Tetragonal KCuPbN2 from first principles

This crystal was modelled from KLiPbN2 (P-4m2; itself a randomly generated crystal) by replacing Li by Cu.

The geometry is from PBE (Quantum ESPRESSO, 50 Ry cutoff) under symmetry constraints. Single-point runs followed with PBEsol (GPAW). Values from the machine-learned potential PET-MAD-S 1.6 follow a separate relaxation.

Computing times, on virtual CPUs of a shared server
Method | k-points | One run
PBE (Quantum ESPRESSO) | 9×9×6 | 1.9 min on 4 CPUs
PBEsol (GPAW) | 9×9×6 | not given
PET-MAD-S 1.6 | n/a | under 1 s on 1 CPU
One run is the wall time to compute the 5-atom cell from scratch, at fixed geometry with those k-points, plus any analysis of its bands, orbitals and charges, which differs between methods.

A machine-learned potential finds that this structure, once disturbed, distorts and gains at least 202 meV per atom. The density of states is a broadened average over interpolated bands, and can be 20% or more from the value at the Fermi level itself.

The crystal is tetragonal (P-4m2). Its primitive cell in POSCAR format:
KCuPbN2
1.0
3.9611 0 0
0 3.9611 0
0 0 6.4264
Cu N K Pb
1 2 1 1
Direct
0 0 0.5
0.5 0 0.3222
0 0.5 0.6778
0 0 0
0.5 0.5 0.5

At 0 K, local-orbital PBE in the program CP2K finds it unstable, with imaginary vibration at the zone centre (down to 163i cm⁻¹). In PBE it is unstable against its elements.

Method | Formation energy (eV/atom) | Volume per atom (Å³) | Density of states at E_F (states/eV per atom) | Highest phonon at Γ (cm⁻¹)
PBE | 0.751 | 20.17 | 0.79 | n/a
PET-MAD-S 1.6 | 0.662 | 19.33 | n/a | 384
PBEsol | n/a | n/a | 0.72 | n/a

It has no band gap in PBE, and the states at the Fermi level are mainly N p and Cu d.